Relaxed structures from a DFT study of Sc in place of Al paired with a vacancy of N at the 180° domain wall on (21-30) in wurtzite AlN

They can include metastable forms and reference structures, such as a clean host or a free molecule. Learned potentials proposed many of the starting structures, and made any amorphous part.

The defect with the wall at one place (Al107N107Sc, charge +1), relaxed in r2SCAN+rVV10:
215
Lattice="9.9454 0 0 0 8.2116 0 -0.0002 2.931 27.5021" pbc="T T T"
N 2.645 0.242 0.374
N 7.618 0.242 0.375
Al 4.559 0.252 0.378
Al 9.531 0.252 0.377
N 0.159 1.982 0.711
Al 2.074 1.972 0.714
N 5.131 1.982 0.713
Al 7.045 1.972 0.714
N 2.644 5.529 1.396
Al 4.563 5.529 1.401
N 7.616 5.529 1.396
Al 9.536 5.53 1.398
N 0.175 7.278 1.705
Al 2.06 7.273 1.696
N 5.147 7.278 1.708
Al 7.032 7.273 1.696
N 2.66 2.591 2.386
Al 4.549 2.588 2.378
N 7.632 2.591 2.385
Al 9.522 2.588 2.374
N 0.175 4.34 2.719
Al 2.066 4.346 2.713
N 5.147 4.341 2.725
Al 7.037 4.346 2.713
N 2.657 7.867 3.397
Al 4.553 7.869 3.396
N 7.63 7.867 3.396
Al 9.526 7.868 3.393
N 0.172 1.413 3.731
Al 2.069 1.412 3.731
N 5.144 1.414 3.738
Al 7.041 1.412 3.731
N 2.661 4.931 4.414
Al 4.556 4.931 4.412
N 7.632 4.931 4.413
Al 9.528 4.931 4.402
N 0.174 6.689 4.744
Al 2.072 6.691 4.74
Al 7.044 6.691 4.739
N 5.146 6.69 4.75
N 2.662 2 5.43
Al 4.558 1.999 5.422
N 7.634 2 5.428
Al 9.531 1.998 5.413
N 0.177 3.756 5.753
Al 2.074 3.758 5.756
N 5.147 3.757 5.771
Al 7.043 3.758 5.754
N 2.662 7.277 6.443
Al 4.559 7.277 6.435
N 7.635 7.278 6.441
Al 9.532 7.276 6.427
N 0.177 0.822 6.77
Al 2.074 0.823 6.769
N 5.149 0.824 6.785
Al 7.046 0.824 6.769
Al 9.532 4.346 7.425
N 2.667 4.346 7.461
Al 4.564 4.345 7.454
N 7.634 4.346 7.456
N 0.177 6.099 7.785
Al 2.073 6.104 7.781
N 5.149 6.106 7.799
Al 7.043 6.105 7.779
Al 9.535 1.409 8.446
N 2.665 1.409 8.476
Al 4.562 1.41 8.465
N 7.637 1.41 8.473
N 0.182 3.172 8.774
Al 2.077 3.165 8.788
N 5.15 3.168 8.823
Al 7.045 3.168 8.79
N 2.668 6.69 9.491
Al 4.558 6.688 9.484
N 7.638 6.692 9.485
Al 9.528 6.68 9.464
N 0.187 8.424 9.794
Al 2.074 8.443 9.813
N 5.151 8.447 9.836
Al 7.04 8.445 9.812
Al 9.535 3.779 10.435
N 2.682 3.758 10.512
Al 4.569 3.764 10.509
N 7.65 3.765 10.498
N 0.165 5.513 10.82
Al 2.085 5.506 10.803
N 5.134 5.508 10.822
Al 7.053 5.514 10.803
Al 9.544 9.031 11.439
N 2.662 9.049 11.509
Al 4.58 9.059 11.504
N 7.632 9.053 11.49
N 0.217 2.547 11.698
Al 2.076 2.559 11.789
Al 7.066 2.568 11.799
N 5.169 2.587 11.866
N 2.178 6.089 12.601
Al 5.221 6.12 12.587
N 7.127 6.13 12.589
Al 0.26 6.162 12.586
Al 2.747 7.834 12.939
N 4.652 7.845 12.944
Al 7.721 7.856 12.936
N 9.643 7.894 12.931
Al 5.284 3.178 13.632
N 7.316 3.175 13.617
Sc 9.749 3.154 13.569
Al 2.758 4.915 13.927
N 4.655 4.908 13.932
Al 7.688 5.027 13.961
N 9.57 5.108 13.969
Al 0.261 8.411 14.647
Al 5.227 8.433 14.615
N 7.112 8.429 14.62
N 2.156 8.462 14.608
N 4.654 2.007 14.942
Al 7.683 1.937 15.047
Al 2.753 1.995 14.959
N 9.566 1.878 15.104
N 2.161 5.501 15.616
Al 0.261 5.531 15.673
Al 5.213 5.521 15.66
N 7.102 5.522 15.657
Al 2.742 7.277 15.985
N 4.63 7.28 15.974
Al 7.718 7.272 16.004
N 9.615 7.266 16.012
N 2.156 2.583 16.636
Al 0.255 2.566 16.713
Al 5.213 2.588 16.682
N 7.1 2.584 16.683
Al 2.738 4.344 17.003
N 4.629 4.345 16.994
Al 7.708 4.342 17.01
N 9.609 4.333 16.992
Al 0.25 7.866 17.702
N 2.149 7.859 17.664
Al 5.225 7.863 17.682
N 7.122 7.867 17.676
Al 2.739 9.615 18.022
N 4.63 9.62 18.009
Al 7.713 9.62 18.045
N 9.61 9.619 18.054
Al 0.248 4.929 18.703
N 2.146 4.929 18.68
Al 5.226 4.932 18.7
N 7.123 4.931 18.689
Al 2.739 6.688 19.035
N 4.636 6.689 19.023
Al 7.712 6.689 19.042
N 9.608 6.685 19.034
Al 0.255 10.21 19.738
N 2.152 10.21 19.7
Al 5.223 10.209 19.717
N 7.118 10.21 19.715
Al 2.74 3.758 20.048
N 4.636 3.757 20.038
N 9.609 3.757 20.046
Al 7.712 3.757 20.055
Al 0.253 7.276 20.734
N 2.151 7.277 20.715
Al 5.226 7.277 20.727
N 7.123 7.277 20.721
Al 2.741 9.034 21.066
N 4.637 9.034 21.057
Al 7.713 9.035 21.074
N 9.61 9.032 21.071
Al 0.255 4.345 21.745
N 2.152 4.345 21.73
Al 5.227 4.344 21.741
N 7.124 4.345 21.735
Al 2.742 6.103 22.078
N 4.639 6.102 22.069
Al 7.714 6.103 22.081
N 9.611 6.101 22.075
Al 0.256 9.622 22.766
N 2.154 9.623 22.75
Al 5.228 9.622 22.759
N 7.125 9.623 22.755
Al 2.745 3.171 23.088
N 4.64 3.171 23.084
Al 7.717 3.171 23.091
N 9.613 3.171 23.087
Al 0.259 6.69 23.77
N 2.156 6.688 23.762
Al 5.231 6.689 23.767
N 7.128 6.688 23.765
Al 2.748 8.445 24.103
N 4.643 8.446 24.103
Al 7.72 8.445 24.106
N 9.616 8.445 24.107
Al 0.263 3.756 24.786
N 2.153 3.761 24.775
Al 5.235 3.756 24.785
N 7.126 3.761 24.777
Al 2.752 5.514 25.121
N 4.641 5.511 25.113
Al 7.724 5.513 25.123
N 9.614 5.511 25.115
Al 0.268 9.041 25.804
N 2.154 9.036 25.793
Al 5.24 9.04 25.802
N 7.125 9.036 25.794
Al 2.738 10.784 26.099
N 4.657 10.785 26.103
Al 7.71 10.784 26.099
N 9.629 10.785 26.104
Al 0.255 6.13 26.785
N 2.17 6.12 26.787
Al 5.227 6.13 26.785
N 7.141 6.12 26.788
Al 2.742 7.85 27.121
Al 7.714 7.85 27.121
N 4.656 7.86 27.126
N 9.627 7.859 27.125

The defect with the wall at one place (Al107N107Sc, charge +1), relaxed in r2SCAN+rVV10:
215
Lattice="9.9454 0 0 0 8.2116 0 -0.0002 2.931 27.5021" pbc="T T T"
N 2.645 0.243 0.374
N 7.618 0.243 0.374
Al 4.559 0.252 0.378
Al 9.531 0.253 0.377
N 0.159 1.982 0.711
Al 2.073 1.972 0.714
N 5.131 1.983 0.713
Al 7.045 1.972 0.714
N 2.644 5.529 1.395
Al 4.563 5.53 1.4
N 7.616 5.529 1.395
Al 9.536 5.531 1.397
N 0.175 7.278 1.705
Al 2.06 7.274 1.696
N 5.147 7.279 1.708
Al 7.032 7.274 1.696
N 2.659 2.592 2.386
Al 4.549 2.589 2.378
N 7.632 2.592 2.385
Al 9.521 2.589 2.374
N 0.175 4.341 2.719
Al 2.065 4.347 2.712
N 5.146 4.341 2.724
Al 7.037 4.347 2.712
N 2.657 7.868 3.397
Al 4.552 7.869 3.396
N 7.629 7.868 3.396
Al 9.525 7.869 3.393
N 0.172 1.414 3.732
Al 2.068 1.413 3.731
N 5.144 1.415 3.738
Al 7.041 1.413 3.731
N 2.66 4.933 4.413
Al 4.555 4.932 4.41
N 7.631 4.933 4.412
Al 9.527 4.933 4.401
N 0.173 6.691 4.745
Al 2.071 6.692 4.74
Al 7.043 6.692 4.739
N 5.145 6.692 4.751
N 2.661 2.001 5.43
Al 4.557 2 5.422
N 7.633 2.001 5.428
Al 9.53 2 5.413
N 0.176 3.757 5.75
Al 2.073 3.76 5.753
N 5.146 3.758 5.768
Al 7.042 3.759 5.752
N 2.661 7.279 6.444
Al 4.558 7.279 6.435
N 7.633 7.28 6.441
Al 9.531 7.279 6.426
N 0.176 0.824 6.772
Al 2.072 0.825 6.769
N 5.147 0.826 6.785
Al 7.045 0.826 6.769
Al 9.529 4.348 7.421
N 2.666 4.348 7.456
Al 4.561 4.346 7.45
N 7.632 4.347 7.452
N 0.176 6.099 7.784
Al 2.073 6.104 7.784
N 5.146 6.106 7.8
Al 7.042 6.105 7.78
Al 9.535 1.411 8.45
N 2.662 1.413 8.479
Al 4.561 1.412 8.468
N 7.636 1.414 8.475
N 0.181 3.178 8.771
Al 2.075 3.173 8.784
N 5.149 3.172 8.818
Al 7.044 3.173 8.788
N 2.661 6.685 9.495
Al 4.558 6.691 9.481
N 7.631 6.689 9.483
Al 9.527 6.682 9.457
N 0.179 8.428 9.799
Al 2.073 8.441 9.806
Al 7.04 8.445 9.807
N 5.145 8.452 9.838
Al 9.533 3.776 10.433
N 2.679 3.768 10.504
Al 4.572 3.76 10.504
N 7.644 3.768 10.494
N 0.17 5.52 10.845
Al 2.063 5.519 10.842
N 5.146 5.514 10.848
Al 7.033 5.523 10.828
N 2.677 9.034 11.53
Al 4.564 9.04 11.529
N 7.643 9.037 11.516
Al 9.529 9.011 11.469
N 0.213 2.54 11.689
Al 2.076 2.559 11.761
Al 7.069 2.572 11.795
N 5.163 2.582 11.858
N 2.64 6.103 12.531
Al 4.56 6.123 12.513
N 7.595 6.141 12.503
Al 9.512 6.186 12.495
N 0.163 7.901 12.856
Al 2.074 7.852 12.856
N 5.117 7.859 12.866
Al 7.03 7.868 12.851
Al 5.288 3.179 13.624
N 7.303 3.172 13.61
Sc 9.815 3.157 13.575
Al 2.728 4.882 13.955
N 4.661 4.888 13.953
Al 7.681 5 13.978
N 9.604 5.088 13.989
Al 5.208 8.441 14.649
N 7.12 8.435 14.646
N 2.174 8.463 14.635
Al 0.247 8.412 14.678
N 4.65 2.01 14.94
Al 7.69 1.937 15.034
Al 2.761 1.982 14.972
N 9.568 1.881 15.103
N 2.159 5.504 15.626
Al 0.266 5.531 15.678
Al 5.215 5.516 15.652
N 7.101 5.524 15.654
Al 2.746 7.274 15.982
N 4.627 7.271 15.977
Al 7.718 7.274 15.998
N 9.611 7.261 16.017
N 2.157 2.585 16.639
Al 0.256 2.567 16.717
Al 5.218 2.591 16.681
N 7.105 2.585 16.677
Al 2.742 4.343 17.01
N 4.632 4.345 16.997
Al 7.71 4.342 17.011
N 9.61 4.333 16.997
Al 0.253 7.864 17.707
N 2.151 7.857 17.666
Al 5.228 7.859 17.685
N 7.123 7.864 17.677
Al 2.741 9.613 18.023
N 4.633 9.618 18.006
Al 7.713 9.619 18.041
N 9.611 9.617 18.054
Al 0.25 4.928 18.706
N 2.148 4.928 18.684
Al 5.228 4.931 18.701
N 7.125 4.93 18.689
Al 2.74 6.687 19.037
N 4.637 6.688 19.024
Al 7.713 6.689 19.042
N 9.61 6.684 19.037
Al 0.256 10.208 19.739
N 2.154 10.209 19.701
Al 5.225 10.208 19.716
N 7.12 10.209 19.713
N 4.637 3.756 20.039
N 9.61 3.756 20.048
Al 2.741 3.756 20.05
Al 7.713 3.756 20.055
Al 0.255 7.275 20.736
N 2.152 7.276 20.717
Al 5.228 7.276 20.729
N 7.124 7.276 20.722
Al 2.743 9.034 21.067
N 4.638 9.034 21.057
Al 7.714 9.034 21.073
N 9.611 9.031 21.071
Al 0.256 4.344 21.747
N 2.153 4.344 21.732
Al 5.228 4.343 21.741
N 7.125 4.344 21.735
Al 2.743 6.102 22.079
N 4.64 6.101 22.07
Al 7.715 6.102 22.081
N 9.612 6.1 22.076
Al 0.257 9.621 22.766
N 2.155 9.623 22.751
Al 5.229 9.622 22.759
N 7.126 9.623 22.755
Al 2.746 3.171 23.089
N 4.641 3.17 23.085
Al 7.718 3.171 23.091
N 9.614 3.17 23.088
Al 0.259 6.689 23.771
N 2.156 6.688 23.763
Al 5.232 6.689 23.767
N 7.129 6.688 23.765
Al 2.748 8.444 24.103
N 4.643 8.446 24.103
Al 7.72 8.444 24.106
N 9.616 8.445 24.108
Al 0.263 3.756 24.787
N 2.154 3.761 24.776
Al 5.236 3.756 24.785
N 7.126 3.761 24.777
Al 2.752 5.513 25.122
N 4.641 5.511 25.114
Al 7.724 5.513 25.123
N 9.614 5.51 25.116
Al 0.268 9.041 25.804
N 2.154 9.036 25.793
Al 5.24 9.041 25.802
N 7.125 9.036 25.794
Al 2.738 10.784 26.099
N 4.657 10.785 26.104
Al 7.71 10.784 26.099
N 9.63 10.785 26.105
Al 0.255 6.131 26.785
N 2.17 6.12 26.787
Al 5.227 6.13 26.785
N 7.141 6.12 26.788
Al 7.714 7.85 27.121
Al 2.742 7.85 27.121
N 4.656 7.86 27.125
N 9.628 7.859 27.125

The defect with the wall at one place (Al107N107Sc, charge +1), relaxed in r2SCAN+rVV10:
215
Lattice="9.9454 0 0 0 8.2116 0 -0.0002 2.931 27.5021" pbc="T T T"
N 2.647 0.242 0.376
N 7.619 0.242 0.376
Al 4.56 0.252 0.38
Al 9.533 0.252 0.379
N 0.16 1.982 0.712
Al 2.075 1.971 0.715
N 5.132 1.982 0.714
Al 7.046 1.971 0.715
N 2.645 5.528 1.397
Al 4.564 5.529 1.401
N 7.617 5.528 1.396
Al 9.537 5.53 1.398
N 0.175 7.277 1.707
Al 2.061 7.272 1.698
N 5.147 7.278 1.71
Al 7.033 7.272 1.698
N 2.66 2.59 2.388
Al 4.549 2.588 2.379
N 7.632 2.59 2.387
Al 9.522 2.588 2.375
N 0.175 4.34 2.72
Al 2.065 4.346 2.715
N 5.147 4.34 2.726
Al 7.037 4.345 2.713
N 2.657 7.866 3.4
Al 4.552 7.867 3.399
N 7.629 7.866 3.398
Al 9.525 7.867 3.394
N 0.172 1.412 3.733
Al 2.068 1.411 3.733
N 5.144 1.413 3.739
Al 7.04 1.411 3.732
N 2.659 4.931 4.416
Al 4.554 4.93 4.412
N 7.631 4.93 4.414
Al 9.527 4.931 4.402
N 0.172 6.688 4.747
Al 2.071 6.69 4.743
Al 7.043 6.69 4.742
N 5.144 6.689 4.754
N 2.66 1.998 5.432
Al 4.556 1.997 5.423
N 7.632 1.998 5.429
Al 9.529 1.997 5.415
N 0.175 3.755 5.753
Al 2.072 3.757 5.757
N 5.145 3.756 5.77
Al 7.041 3.756 5.753
N 2.66 7.276 6.448
Al 4.557 7.276 6.438
N 7.632 7.276 6.445
Al 9.53 7.275 6.429
N 0.174 0.821 6.773
Al 2.071 0.823 6.771
N 5.146 0.824 6.786
Al 7.043 0.822 6.769
Al 9.529 4.344 7.424
N 2.663 4.344 7.463
Al 4.558 4.343 7.452
N 7.631 4.343 7.454
N 0.175 6.096 7.787
Al 2.072 6.101 7.788
N 5.145 6.101 7.803
Al 7.041 6.1 7.782
N 2.66 1.41 8.48
Al 4.558 1.408 8.468
N 7.632 1.409 8.476
Al 9.532 1.407 8.45
N 0.178 3.172 8.773
Al 2.072 3.168 8.795
N 5.145 3.17 8.821
Al 7.04 3.169 8.788
N 2.661 6.685 9.5
Al 4.559 6.683 9.487
N 7.631 6.681 9.489
Al 9.529 6.678 9.463
N 0.176 8.427 9.798
Al 2.069 8.443 9.81
N 5.143 8.445 9.833
Al 7.037 8.436 9.803
Al 9.535 3.77 10.433
N 2.666 3.759 10.519
Al 4.557 3.76 10.503
N 7.64 3.759 10.498
N 0.168 5.517 10.847
Al 2.064 5.516 10.839
Al 7.04 5.515 10.834
N 5.147 5.511 10.859
N 2.667 9.036 11.533
Al 4.551 9.02 11.521
N 7.64 9.019 11.512
Al 9.531 9.005 11.47
N 0.197 2.538 11.704
Al 7.045 2.547 11.775
Al 2.057 2.567 11.815
N 5.148 2.564 11.842
N 2.659 6.088 12.548
Al 4.542 6.095 12.546
N 7.641 6.109 12.539
Al 9.528 6.16 12.527
N 5.12 7.848 12.858
N 0.16 7.894 12.851
Al 2.076 7.854 12.856
Al 7.039 7.857 12.851
Sc 9.547 3.196 13.525
Al 5.205 3.138 13.599
N 7.321 3.142 13.593
Al 2.082 4.924 13.891
N 5.117 4.949 13.904
Al 7.055 5.007 13.909
N 0.173 5.074 13.91
Al 5.201 8.437 14.642
N 7.113 8.424 14.645
N 2.176 8.476 14.63
Al 0.252 8.436 14.661
Al 2.743 2.016 14.941
N 4.64 2.007 14.944
Al 7.672 1.919 15.052
N 9.559 1.906 15.077
N 2.197 5.523 15.665
Al 5.21 5.536 15.697
N 7.14 5.531 15.683
Al 0.274 5.55 15.712
Al 2.753 7.288 15.981
N 4.632 7.287 15.985
Al 7.729 7.272 15.998
N 9.616 7.277 16.001
N 2.159 2.592 16.629
Al 0.261 2.575 16.695
Al 5.216 2.592 16.682
N 7.101 2.587 16.681
Al 2.753 4.347 17.008
N 4.639 4.342 17.005
Al 7.721 4.343 17.011
N 9.616 4.336 16.996
Al 0.258 7.874 17.701
N 2.154 7.866 17.667
Al 5.235 7.87 17.691
N 7.131 7.869 17.677
Al 2.741 9.621 18.016
N 4.634 9.625 18.009
Al 7.718 9.623 18.043
N 9.615 9.627 18.041
Al 0.259 4.93 18.708
N 2.155 4.93 18.686
Al 5.236 4.933 18.709
N 7.132 4.93 18.693
Al 2.744 6.691 19.033
N 4.643 6.691 19.024
Al 7.718 6.69 19.041
N 9.616 6.688 19.03
Al 0.261 10.212 19.732
N 2.158 10.213 19.698
Al 5.228 10.212 19.718
N 7.124 10.212 19.715
N 4.642 3.758 20.043
N 9.614 3.758 20.047
Al 2.746 3.76 20.052
Al 7.718 3.758 20.058
Al 0.259 7.277 20.733
N 2.157 7.278 20.716
Al 5.232 7.278 20.729
N 7.129 7.278 20.721
Al 2.746 9.037 21.064
N 4.642 9.036 21.057
Al 7.718 9.036 21.073
N 9.615 9.034 21.066
Al 0.26 4.346 21.747
N 2.157 4.345 21.733
Al 5.232 4.345 21.745
N 7.129 4.346 21.737
Al 2.747 6.104 22.078
N 4.643 6.103 22.071
Al 7.719 6.104 22.081
N 9.616 6.103 22.074
N 2.159 9.624 22.749
Al 0.26 9.623 22.764
Al 5.232 9.623 22.759
N 7.13 9.624 22.755
Al 2.749 3.172 23.09
N 4.644 3.171 23.087
Al 7.721 3.171 23.092
N 9.617 3.171 23.088
Al 0.262 6.69 23.77
N 2.159 6.689 23.763
Al 5.235 6.69 23.768
N 7.132 6.689 23.766
Al 2.751 8.446 24.103
N 4.646 8.447 24.104
Al 7.723 8.445 24.106
N 9.619 8.446 24.106
Al 0.266 3.756 24.787
N 2.156 3.761 24.777
Al 5.238 3.756 24.787
N 7.129 3.762 24.778
Al 2.754 5.514 25.122
N 4.644 5.511 25.115
Al 7.727 5.514 25.123
N 9.617 5.511 25.115
Al 0.27 9.041 25.804
N 2.156 9.036 25.793
Al 5.242 9.041 25.803
N 7.128 9.036 25.795
Al 2.74 10.784 26.1
N 4.659 10.785 26.105
Al 7.712 10.784 26.101
N 9.632 10.785 26.105
Al 0.257 6.131 26.786
N 2.172 6.12 26.788
Al 5.229 6.13 26.786
N 7.143 6.119 26.789
Al 2.744 7.85 27.122
Al 7.715 7.849 27.122
N 4.657 7.86 27.127
N 9.629 7.86 27.125

The defect with the wall at one place (Al107N107Sc, charge +1), relaxed in r2SCAN+rVV10:
215
Lattice="9.9454 0 0 0 8.2116 0 -0.0002 2.931 27.5021" pbc="T T T"
N 2.647 0.242 0.376
N 7.619 0.241 0.375
Al 4.561 0.253 0.38
Al 9.533 0.253 0.379
N 0.159 1.983 0.713
Al 2.074 1.971 0.715
N 5.132 1.983 0.714
Al 7.047 1.971 0.715
N 2.643 5.529 1.397
Al 4.562 5.53 1.402
N 7.615 5.528 1.396
Al 9.535 5.53 1.4
N 0.173 7.278 1.707
Al 2.059 7.273 1.697
N 5.146 7.279 1.71
Al 7.031 7.273 1.697
N 2.656 2.591 2.387
Al 4.546 2.589 2.378
N 7.629 2.591 2.387
Al 9.519 2.589 2.376
N 0.171 4.341 2.722
Al 2.061 4.346 2.713
N 5.143 4.341 2.726
Al 7.034 4.346 2.713
N 2.652 7.868 3.398
Al 4.548 7.869 3.397
N 7.624 7.867 3.398
Al 9.52 7.869 3.394
N 0.166 1.414 3.734
Al 2.062 1.412 3.731
N 5.138 1.414 3.738
Al 7.035 1.412 3.732
N 2.652 4.932 4.414
Al 4.548 4.932 4.41
N 7.624 4.931 4.415
Al 9.52 4.932 4.404
N 0.165 6.69 4.747
Al 2.063 6.691 4.74
Al 7.036 6.691 4.741
N 5.138 6.691 4.751
N 2.651 2 5.43
Al 4.548 1.999 5.421
N 7.623 2 5.43
Al 9.52 1.999 5.416
N 0.165 3.757 5.756
Al 2.061 3.759 5.753
N 5.137 3.757 5.768
Al 7.033 3.758 5.755
N 2.65 7.279 6.443
Al 4.547 7.278 6.434
N 7.622 7.278 6.444
Al 9.519 7.277 6.428
N 0.163 0.823 6.775
Al 2.059 0.825 6.768
N 5.135 0.825 6.785
Al 7.032 0.824 6.77
Al 4.548 4.346 7.447
Al 9.514 4.346 7.429
N 2.652 4.346 7.456
N 7.619 4.345 7.458
N 0.162 6.099 7.787
Al 2.059 6.103 7.78
N 5.134 6.104 7.798
Al 7.03 6.103 7.783
N 2.645 1.413 8.478
Al 4.544 1.412 8.464
N 7.619 1.411 8.475
Al 9.516 1.41 8.452
N 0.159 3.175 8.784
Al 2.052 3.173 8.782
N 5.132 3.171 8.815
Al 7.029 3.17 8.796
N 2.648 6.687 9.488
Al 4.547 6.689 9.477
N 7.617 6.688 9.489
Al 9.512 6.682 9.464
N 0.159 8.432 9.806
Al 2.053 8.438 9.804
N 5.131 8.45 9.83
Al 7.028 8.447 9.813
N 2.653 3.771 10.498
Al 4.545 3.772 10.487
N 7.61 3.754 10.509
Al 9.509 3.766 10.453
N 0.151 5.519 10.843
Al 2.046 5.524 10.828
N 5.136 5.521 10.849
Al 7.031 5.52 10.835
N 2.654 9.02 11.524
Al 4.545 9.02 11.513
N 7.61 9.038 11.52
Al 9.507 9.017 11.476
N 0.203 2.546 11.731
Al 2.053 2.549 11.749
Al 6.996 2.576 11.836
N 5.082 2.584 11.862
N 2.658 6.111 12.523
Al 4.542 6.118 12.526
N 7.619 6.103 12.545
Al 9.516 6.135 12.528
N 0.155 7.889 12.87
Al 2.043 7.864 12.88
N 5.146 7.864 12.881
Al 7.035 7.866 12.884
Al 4.642 3.178 13.575
N 7.464 3.168 13.563
Sc 9.533 3.171 13.581
N 5.055 4.946 13.894
Al 6.998 4.944 13.872
Al 2.117 4.976 13.889
N 0.225 5.056 13.894
N 2.659 8.444 14.546
Al 9.533 8.434 14.579
Al 4.565 8.454 14.557
N 7.611 8.462 14.565
N 5.064 1.994 14.927
Al 7 1.964 14.919
N 0.231 1.895 15.008
Al 2.11 1.934 14.974
N 7.129 5.512 15.647
Al 0.292 5.547 15.698
N 2.213 5.513 15.675
Al 5.218 5.536 15.692
Al 7.71 7.24 16.013
N 9.624 7.249 16.018
Al 2.766 7.254 16.023
N 4.671 7.274 16.005
Al 0.29 2.584 16.745
N 2.217 2.6 16.705
Al 5.218 2.598 16.724
N 7.137 2.583 16.675
Al 2.784 4.345 17.024
N 4.659 4.349 17.012
Al 7.732 4.332 16.986
N 9.628 4.334 16.985
Al 0.271 7.869 17.687
N 2.166 7.871 17.674
Al 5.256 7.867 17.691
N 7.142 7.865 17.676
Al 2.774 9.616 18.044
N 4.657 9.614 18.03
Al 7.732 9.622 18.02
N 9.624 9.618 18.038
Al 0.27 4.934 18.706
N 2.167 4.934 18.693
Al 5.257 4.937 18.713
N 7.152 4.929 18.679
Al 2.758 6.691 19.044
N 4.656 6.692 19.03
Al 7.735 6.688 19.039
N 9.631 6.691 19.03
Al 0.272 10.207 19.735
N 2.169 10.209 19.715
Al 5.25 10.209 19.73
N 7.144 10.208 19.706
N 4.657 3.757 20.043
Al 7.732 3.756 20.049
N 9.629 3.756 20.042
Al 2.758 3.759 20.056
Al 0.271 7.276 20.733
N 2.169 7.279 20.723
Al 5.245 7.278 20.733
N 7.141 7.276 20.719
Al 2.758 9.036 21.076
N 4.655 9.035 21.065
Al 7.73 9.034 21.07
N 9.627 9.032 21.068
Al 0.271 4.344 21.745
N 2.168 4.345 21.736
Al 5.244 4.344 21.746
N 7.141 4.344 21.731
Al 2.757 6.103 22.082
N 4.654 6.102 22.073
Al 7.73 6.102 22.08
N 9.626 6.101 22.073
Al 0.269 9.622 22.766
N 2.167 9.624 22.757
Al 5.242 9.622 22.765
N 7.14 9.623 22.753
Al 2.757 3.172 23.093
N 4.653 3.171 23.088
Al 7.73 3.171 23.09
N 9.626 3.171 23.087
Al 0.27 6.689 23.77
N 2.167 6.688 23.766
Al 5.243 6.69 23.77
N 7.139 6.687 23.764
Al 2.758 8.445 24.108
N 4.653 8.446 24.107
Al 7.73 8.444 24.105
N 9.626 8.445 24.107
Al 0.271 3.756 24.787
N 2.162 3.762 24.778
Al 5.244 3.756 24.788
N 7.135 3.761 24.776
Al 2.759 5.513 25.125
N 4.649 5.511 25.116
Al 7.732 5.513 25.123
N 9.621 5.511 25.116
Al 0.274 9.041 25.806
N 2.16 9.035 25.795
Al 5.247 9.041 25.806
N 7.132 9.035 25.794
Al 2.743 10.784 26.101
N 4.663 10.786 26.107
Al 7.716 10.783 26.099
N 9.635 10.785 26.105
Al 0.259 6.131 26.786
N 2.174 6.119 26.789
Al 5.231 6.131 26.787
N 7.146 6.118 26.788
Al 2.745 7.849 27.123
Al 7.717 7.849 27.122
N 4.659 7.86 27.128
N 9.631 7.86 27.127
